Relaxed crystal structures

CuGePS (Pca21), relaxed in HSE06:
{"group": "Pca2_1", "cell": {"a": 6.504, "b": 7.533, "c": 6.2}, "sites": [["Cu", "4a", 0.0887, 0.6321, 0], ["Ge", "4a", 0.0766, 0.1261, -0.0269], ["P", "4a", 0.0812, 0.1353, 0.3551], ["S", "4a", 0.0737, 0.6249, 0.3728]]}
